Relaxed structures from a DFT study of interstitial H near the interface of pseudomorphic Ge on Si(001)

They can include metastable forms and reference structures, such as a clean host or a free molecule. Learned potentials proposed many of the starting structures, and made any amorphous part.

A periodic cell (Ge240HSi240, charge +1), relaxed in HSE06:
481
Lattice="12.174 12.174 0 -12.174 12.174 0 0 0 33.8162" pbc="T T T"
Ge -0.61 1.827 0.701
Ge 3.043 3.044 0.701
Ge -1.827 5.479 0.701
Ge 1.825 6.696 0.701
Ge -6.697 7.913 0.702
Ge 5.477 7.914 0.701
Ge -3.044 9.131 0.702
Ge 9.13 9.131 0.701
Ge 0.608 10.348 0.701
Ge -7.914 11.566 0.702
Ge 4.26 11.566 0.702
Ge -4.262 12.783 0.702
Ge 7.912 12.784 0.701
Ge -0.609 14 0.702
Ge 3.042 15.218 0.702
Ge -5.479 16.435 0.702
Ge 6.695 16.435 0.702
Ge -1.827 17.653 0.701
Ge 1.825 18.87 0.702
Ge 0.608 22.522 0.702
Ge 0 0.001 2.166
Ge -1.218 3.653 2.166
Ge 2.436 4.87 2.165
Ge -6.087 6.087 2.166
Ge 6.087 6.088 2.165
Ge -2.435 7.305 2.165
Ge 1.218 8.523 2.165
Ge -7.304 9.74 2.166
Ge 4.869 9.74 2.166
Ge -3.652 10.957 2.166
Ge 8.522 10.959 2.165
Ge 0.001 12.175 2.165
Ge -8.522 13.392 2.166
Ge 3.652 13.392 2.166
Ge -4.869 14.61 2.166
Ge 7.304 14.609 2.166
Ge -1.217 15.827 2.165
Ge 2.435 17.044 2.166
Ge -2.435 19.479 2.165
Ge 1.217 20.696 2.166
Ge -3.044 3.044 3.625
Ge 0.61 4.261 3.623
Ge 4.261 5.48 3.625
Ge -4.261 6.696 3.624
Ge -0.608 7.914 3.624
Ge -9.13 9.131 3.625
Ge 3.043 9.132 3.625
Ge -5.478 10.349 3.625
Ge 6.696 10.351 3.624
Ge -1.825 11.566 3.625
Ge 10.348 11.567 3.625
Ge -10.348 12.784 3.625
Ge 1.826 12.783 3.626
Ge -6.695 14.001 3.625
Ge 5.478 14.001 3.625
Ge -3.043 15.219 3.624
Ge 0.609 16.435 3.625
Ge 4.261 17.652 3.625
Ge -4.26 18.871 3.625
Ge -0.609 20.088 3.625
Ge 1.218 2.436 5.086
Ge -3.652 4.87 5.085
Ge 0.003 6.087 5.083
Ge 3.654 7.306 5.086
Ge -4.867 8.523 5.085
Ge 7.307 8.526 5.083
Ge -1.215 9.74 5.085
Ge -9.738 10.958 5.085
Ge 2.436 10.958 5.087
Ge -6.085 12.176 5.085
Ge 6.087 12.175 5.087
Ge -2.432 13.393 5.085
Ge 9.739 13.392 5.086
Ge 1.218 14.609 5.086
Ge -7.303 15.828 5.085
Ge 4.87 15.827 5.086
Ge -3.651 17.045 5.085
Ge 0.001 18.262 5.086
Ge 3.653 19.479 5.086
Ge -1.217 21.914 5.085
Ge -0.608 1.828 6.547
Ge 3.045 3.047 6.545
Ge -1.822 5.477 6.542
Ge 1.827 6.697 6.547
Ge -6.693 7.913 6.546
Ge 5.481 7.92 6.543
Ge -3.041 9.131 6.546
Ge 9.132 9.132 6.547
Ge 0.61 10.349 6.548
Ge -7.911 11.566 6.546
Ge 4.262 11.567 6.549
Ge -4.258 12.785 6.545
Ge 7.913 12.784 6.548
Ge -0.607 14.001 6.548
Ge 3.045 15.217 6.547
Ge -5.476 16.438 6.546
Ge 6.696 16.435 6.548
Ge -1.825 17.653 6.547
Ge 1.827 18.87 6.547
Ge 0.61 22.523 6.546
Ge 0.001 0.001 8.007
Ge -1.217 3.654 8.008
Ge 2.436 4.872 8.008
Ge -6.086 6.087 8.008
Ge 6.093 6.095 8.002
Ge -2.426 7.303 8.002
Ge 1.221 8.523 8.009
Ge -7.3 9.74 8.006
Ge 4.871 9.741 8.01
Ge -3.646 10.959 8.005
Ge 8.522 10.958 8.008
Ge 0.003 12.176 8.009
Ge -8.518 13.395 8.005
Ge 3.654 13.393 8.01
Ge -4.864 14.612 8.005
Ge 7.305 14.61 8.01
Ge -1.215 15.828 8.009
Ge 2.436 17.044 8.008
Ge -2.433 19.48 8.008
Ge 1.219 20.697 8.007
Ge -3.043 3.045 9.471
Ge 0.608 4.264 9.469
Ge 4.265 5.492 9.46
Ge -4.25 6.689 9.46
Ge -0.605 7.914 9.47
Ge -9.126 9.129 9.465
Ge 3.045 9.133 9.472
Ge -5.472 10.349 9.464
Ge 6.697 10.35 9.472
Ge -1.823 11.567 9.47
Ge 10.348 11.568 9.469
Ge -10.346 12.788 9.465
Ge 1.828 12.785 9.472
Ge -6.691 14.004 9.464
Ge 5.48 14.001 9.472
Ge -3.04 15.22 9.471
Ge 0.611 16.435 9.471
Ge 4.262 17.651 9.47
Ge -4.258 18.873 9.471
Ge -0.606 20.087 9.468
Ge 1.217 2.437 10.929
Ge -3.651 4.869 10.935
Ge 0.002 6.089 10.933
Ge 3.653 7.307 10.934
Ge -4.847 8.52 10.914
Ge 7.305 8.524 10.934
Ge -1.211 9.741 10.931
Ge -9.732 10.96 10.922
Ge 2.437 10.959 10.933
Ge -6.076 12.178 10.923
Ge 6.087 12.175 10.934
Ge -2.43 13.394 10.931
Ge 9.738 13.391 10.932
Ge 1.219 14.61 10.934
Ge -7.289 15.843 10.913
Ge 4.87 15.827 10.934
Ge -3.647 17.048 10.931
Ge 0.001 18.262 10.931
Ge 3.653 19.478 10.929
Ge -1.222 21.912 10.927
Ge -0.611 1.831 12.394
Ge 3.053 3.078 12.363
Ge -1.824 5.479 12.395
Ge 1.825 6.7 12.397
Ge -6.668 7.893 12.363
Ge 5.478 7.917 12.397
Ge -3.035 9.13 12.393
Ge 9.131 9.132 12.397
Ge 0.612 10.351 12.395
Ge -7.905 11.569 12.38
Ge 4.261 11.568 12.397
Ge -4.256 12.785 12.393
Ge 7.913 12.784 12.396
Ge -0.606 14.001 12.396
Ge 3.045 15.218 12.396
Ge -5.474 16.441 12.393
Ge 6.696 16.434 12.397
Ge -1.822 17.654 12.396
Ge 1.828 18.866 12.395
Ge 0.612 22.524 12.377
Ge -7.248 9.732 13.808
Ge 12.165 12.163 13.844
Ge -8.483 13.433 13.807
Ge 1.203 20.701 13.844
Ge -1.219 3.653 13.86
Ge 2.436 4.874 13.859
Ge -6.084 6.086 13.86
Ge 6.088 6.09 13.856
Ge -2.431 7.305 13.857
Ge 1.218 8.526 13.859
Ge 4.869 9.742 13.859
Ge -3.637 10.96 13.852
Ge 8.52 10.957 13.858
Ge 0.006 12.176 13.858
Ge 3.653 13.393 13.86
Ge -4.857 14.615 13.852
Ge 7.303 14.608 13.859
Ge -1.214 15.828 13.857
Ge 2.435 17.043 13.86
Ge -2.436 19.479 13.858
Ge -10.345 12.876 15.24
Ge 3.102 21.234 15.24
Ge -3.048 3.049 15.318
Ge 0.606 4.265 15.319
Ge 4.261 5.484 15.318
Ge -4.257 6.694 15.318
Ge -0.607 7.915 15.319
Ge 3.043 9.133 15.321
Ge -5.459 10.343 15.314
Ge 6.692 10.351 15.322
Ge -1.817 11.566 15.32
Ge 10.341 11.58 15.324
Ge 1.829 12.783 15.321
Ge -6.684 14.016 15.314
Ge 5.477 14.001 15.321
Ge -3.037 15.221 15.32
Ge 0.611 16.43 15.319
Ge 4.262 17.649 15.32
Ge -4.262 18.869 15.322
Ge -0.605 20.074 15.324
Ge -9.363 11.083 16.502
Ge 1.216 2.447 16.8
Ge -3.655 4.871 16.789
Ge -0.006 6.088 16.788
Ge 3.639 7.303 16.786
Ge -4.861 8.519 16.785
Ge 7.269 8.512 16.784
Ge -1.216 9.739 16.787
Ge 2.433 10.957 16.788
Ge -6.041 12.19 16.769
Ge 6.08 12.175 16.788
Ge -2.419 13.396 16.782
Ge 9.724 13.398 16.789
Ge 1.221 14.608 16.788
Ge -7.301 15.834 16.784
Ge 4.87 15.825 16.789
Ge -3.655 17.043 16.787
Ge -0.007 18.248 16.789
Ge 3.659 19.47 16.801
Ge -1.304 21.886 16.769
H 1.462 22.807 17.392
Si -0.623 1.831 18.187
Si 3.048 3.056 18.192
Si -1.83 5.479 18.193
Si 1.817 6.696 18.194
Si -6.684 7.908 18.192
Si 5.456 7.908 18.199
Si -3.04 9.131 18.194
Si 9.075 9.113 18.209
Si 0.608 10.348 18.194
Si -7.834 11.592 18.234
Si 4.256 11.565 18.195
Si -4.235 12.792 18.198
Si 7.902 12.783 18.197
Si -0.602 14.002 18.196
Si 3.044 15.217 18.194
Si -5.479 16.437 18.195
Si 6.694 16.434 18.194
Si -1.833 17.648 18.197
Si 1.818 18.859 18.188
Si 0.336 22.432 18.393
Si -1.221 3.656 19.55
Si 2.43 4.874 19.55
Si 6.079 6.085 19.549
Si -2.436 7.304 19.548
Si 1.213 8.522 19.548
Si 4.86 9.739 19.549
Si -3.651 10.955 19.547
Si -0.001 12.173 19.547
Si 3.649 13.391 19.549
Si -4.871 14.611 19.547
Si 7.299 14.61 19.55
Si -1.22 15.823 19.549
Si 2.434 17.04 19.55
Si -0.04 0.045 19.603
Si -7.299 9.721 19.553
Si 8.503 10.957 19.553
Si -8.529 13.41 19.553
Si 6.087 18.257 19.55
Si -2.449 19.468 19.553
Si 1.212 20.638 19.603
Si 0.606 4.261 20.907
Si 4.256 5.478 20.909
Si -4.262 6.696 20.907
Si -0.612 7.913 20.907
Si -9.129 9.135 20.92
Si 3.037 9.13 20.908
Si -5.476 10.349 20.91
Si 6.682 10.347 20.913
Si -1.827 11.565 20.907
Si 10.31 11.566 20.938
Si -10.345 12.782 20.92
Si 1.823 12.781 20.907
Si -6.695 14.001 20.911
Si 5.473 14 20.908
Si -3.046 15.216 20.909
Si 9.125 15.218 20.907
Si 0.605 16.432 20.907
Si 4.259 17.652 20.907
Si -4.273 18.865 20.913
Si -0.638 20.065 20.939
Si 1.212 2.439 22.268
Si -3.656 4.87 22.265
Si -0.004 6.087 22.264
Si 3.647 7.305 22.265
Si -4.871 8.52 22.266
Si 7.297 8.521 22.267
Si -1.22 9.738 22.264
Si -9.743 10.956 22.276
Si 2.43 10.956 22.265
Si -6.09 12.173 22.266
Si 6.078 12.175 22.268
Si -2.438 13.39 22.264
Si 9.72 13.402 22.283
Si 1.215 14.606 22.265
Si -7.31 15.827 22.267
Si 4.866 15.826 22.265
Si -3.659 17.039 22.268
Si -0.009 18.243 22.283
Si 3.651 19.474 22.269
Si -1.227 21.911 22.279
Si -0.614 1.826 23.625
Si 3.04 3.043 23.625
Si -1.829 5.478 23.621
Si 1.822 6.695 23.622
Si -6.697 7.913 23.624
Si 5.472 7.912 23.624
Si -3.045 9.13 23.622
Si 9.119 9.127 23.63
Si 0.605 10.347 23.622
Si -7.913 11.566 23.627
Si 4.253 11.565 23.624
Si -4.263 12.782 23.622
Si 7.897 12.784 23.633
Si -0.612 13.999 23.622
Si 3.039 15.217 23.622
Si -5.484 16.432 23.625
Si 6.692 16.435 23.621
Si -1.838 17.644 23.633
Si 1.822 18.869 23.626
Si 0.602 22.52 23.629
Si -1.221 3.654 24.98
Si 2.431 4.87 24.98
Si 6.082 6.086 24.98
Si -2.438 7.304 24.978
Si 1.214 8.521 24.978
Si -7.307 9.738 24.981
Si 4.865 9.739 24.98
Si -3.655 10.956 24.979
Si 8.515 10.957 24.984
Si -0.004 12.173 24.979
Si 12.169 12.175 24.983
Si -8.526 13.392 24.982
Si 3.647 13.392 24.98
Si -4.874 14.606 24.98
Si 7.296 14.612 24.985
Si -1.222 15.819 24.985
Si 2.432 17.042 24.98
Si 6.084 18.26 24.98
Si -2.441 19.475 24.984
Si 1.214 20.694 24.983
Si 0.605 4.261 26.336
Si 4.257 5.478 26.336
Si -4.263 6.695 26.335
Si -0.612 7.913 26.335
Si 3.039 9.13 26.336
Si -5.48 10.348 26.337
Si 6.689 10.347 26.339
Si -1.829 11.565 26.335
Si 10.342 11.565 26.338
Si -10.351 12.782 26.338
Si 1.822 12.783 26.336
Si -6.699 13.999 26.337
Si 5.471 14.001 26.339
Si -3.049 15.214 26.339
Si 9.127 15.218 26.336
Si 0.605 16.434 26.337
Si 4.258 17.652 26.336
Si -4.267 18.868 26.339
Si -0.613 20.086 26.338
Si 3.041 21.304 26.337
Si 1.214 2.435 27.693
Si -3.655 4.87 27.693
Si -0.003 6.087 27.692
Si 3.649 7.304 27.692
Si -4.872 8.521 27.692
Si 7.3 8.521 27.694
Si -1.22 9.739 27.692
Si -9.742 10.956 27.693
Si 2.431 10.956 27.692
Si -6.09 12.173 27.693
Si 6.083 12.175 27.694
Si -2.438 13.389 27.694
Si 9.736 13.392 27.693
Si 1.214 14.608 27.693
Si -7.307 15.826 27.693
Si 4.865 15.827 27.695
Si -3.656 17.042 27.694
Si -0.003 18.26 27.693
Si 3.65 19.478 27.693
Si -1.221 21.913 27.693
Si -0.612 1.826 29.049
Si 3.041 3.043 29.049
Si -1.829 5.479 29.049
Si 1.823 6.696 29.049
Si -6.698 7.913 29.049
Si 5.474 7.913 29.05
Si -3.046 9.13 29.049
Si 9.127 9.13 29.049
Si 0.606 10.348 29.048
Si -7.916 11.565 29.049
Si 4.257 11.565 29.049
Si 7.91 12.783 29.049
Si -0.612 14 29.049
Si -5.482 16.434 29.05
Si 6.693 16.435 29.049
Si -1.829 17.652 29.049
Si 1.823 18.869 29.049
Si 0.606 22.522 29.049
Si -4.264 12.781 29.05
Si 3.04 15.218 29.05
Si -0.002 0 30.405
Si -1.219 3.653 30.405
Si 2.433 4.87 30.405
Si -6.089 6.087 30.405
Si 6.085 6.087 30.405
Si -2.437 7.304 30.405
Si 1.215 8.522 30.405
Si -7.306 9.739 30.405
Si 4.867 9.739 30.405
Si -3.654 10.956 30.406
Si 8.519 10.957 30.405
Si -0.002 12.174 30.405
Si -8.524 13.391 30.405
Si 3.65 13.392 30.405
Si -4.872 14.608 30.406
Si 7.302 14.609 30.405
Si -1.22 15.826 30.405
Si 2.432 17.044 30.406
Si -2.437 19.478 30.405
Si 1.215 20.696 30.405
Si -3.045 3.044 31.762
Si 0.607 4.261 31.762
Si 4.259 5.478 31.762
Si -4.263 6.696 31.762
Si -0.61 7.913 31.762
Si -9.132 9.13 31.762
Si 3.041 9.131 31.762
Si -5.48 10.347 31.763
Si 6.694 10.348 31.762
Si -1.828 11.565 31.762
Si 10.346 11.566 31.762
Si -10.35 12.783 31.762
Si 1.824 12.783 31.762
Si -6.697 14 31.763
Si 5.476 14 31.762
Si -3.045 15.217 31.763
Si 0.606 16.435 31.763
Si 4.259 17.652 31.762
Si -4.263 18.87 31.762
Si -0.611 20.087 31.762
Si 1.216 2.435 33.114
Si -3.653 4.87 33.114
Si -0.001 6.087 33.114
Si 3.651 7.305 33.114
Si -4.871 8.522 33.114
Si 7.303 8.522 33.114
Si -1.218 9.739 33.114
Si -9.74 10.957 33.114
Si 2.434 10.957 33.114
Si -6.088 12.174 33.114
Si 6.086 12.175 33.114
Si -2.436 13.392 33.114
Si 9.738 13.392 33.113
Si 1.216 14.609 33.114
Si -7.305 15.826 33.114
Si 4.868 15.827 33.114
Si -3.653 17.044 33.114
Si -0.001 18.262 33.114
Si 3.651 19.479 33.114
Si -1.219 21.914 33.114
